Relaxed structures from a DFT study of the reaction Si (adatom) + In (top layer) → Si (top layer) + In (adatom) (an adatom's exchange into the top layer) on clean InN(11-20)

They can include metastable forms and reference structures, such as a clean host or a free molecule. Learned potentials proposed many of the starting structures, and made any amorphous part.

A slab (H16In40N40Si), relaxed in r2SCAN+rVV10 with the first 32 atoms held:
97
Lattice="12.2549 0 0 0 11.4112 0 0 0 22.5" pbc="T T F"
H 4.277 2.294 6
H 10.405 2.294 6
H 1.85 5.147 6
H 7.978 5.147 6
H 4.277 8 6
H 10.405 8 6
H 1.85 10.852 6
H 7.978 10.852 6
H 1.5 2.487 6.607
H 7.627 2.487 6.607
H 4.628 5.34 6.607
H 10.755 5.34 6.607
H 1.5 8.193 6.607
H 7.627 8.193 6.607
H 4.628 11.046 6.607
H 10.755 11.046 6.607
In 1.021 0 7.436
In 7.149 0 7.436
N 1.021 2.165 7.436
N 7.149 2.165 7.436
In 5.106 2.853 7.436
In 11.234 2.853 7.436
N 5.106 5.018 7.436
N 11.234 5.018 7.436
In 1.021 5.706 7.436
In 7.149 5.706 7.436
N 1.021 7.87 7.436
N 7.149 7.87 7.436
In 5.106 8.558 7.436
In 11.234 8.558 7.436
N 5.106 10.723 7.436
N 11.234 10.723 7.436
In 10.189 0.029 9.199
In 4.046 0.055 9.172
N 4.11 2.217 9.238
N 10.239 2.195 9.23
In 2.064 2.895 9.2
In 8.197 2.898 9.2
N 2.01 5.056 9.232
N 8.137 5.058 9.239
In 4.053 5.731 9.201
In 10.184 5.747 9.192
N 4.088 7.895 9.218
In 2.051 8.601 9.205
In 8.23 8.586 9.172
N 2.012 10.765 9.231
N 8.15 10.75 9.215
N 10.277 7.909 9.257
In 7.133 0.054 10.946
N 7.157 7.892 10.891
In 5.14 8.608 10.907
N 5.083 10.769 10.921
In 0.996 0.052 10.976
N 1.057 2.223 10.986
N 7.158 2.216 10.967
In 5.11 2.906 11.002
In 11.253 2.875 10.979
N 11.248 5.045 10.951
N 5.04 5.08 11.004
In 7.105 5.727 11.014
In 1.038 5.759 10.997
N 1.078 7.926 11.006
N 11.214 10.767 10.969
In 11.265 8.598 11.056
In 4.041 0.015 12.717
In 10.138 5.725 12.661
In 8.182 8.563 12.688
N 8.183 10.719 12.694
In 10.203 0 12.801
N 4.099 2.164 12.799
N 10.195 2.186 12.76
In 2.075 2.904 12.812
In 8.159 2.881 12.807
N 8.114 5.041 12.78
N 2.064 5.079 12.803
N 10.201 7.885 12.805
N 2.022 10.777 12.761
In 4.133 5.774 12.883
N 4.162 7.994 12.852
In 2.034 8.629 12.856
Si 5.348 8.713 13.876
N 6.769 7.924 14.164
N 5.16 10.343 14.206
In 6.95 0.025 14.26
In 0.793 0.155 14.327
In 11.376 2.993 14.332
In 0.827 5.934 14.326
In 5.315 3.031 14.356
N 7.138 2.047 14.522
N 1.029 2.213 14.544
N 11.141 5.071 14.55
N 0.995 7.956 14.544
N 5.157 5.053 14.575
N 11.177 10.74 14.557
In 7.124 5.839 14.67
In 11.222 8.645 14.714
In 9.728 6.429 15.73
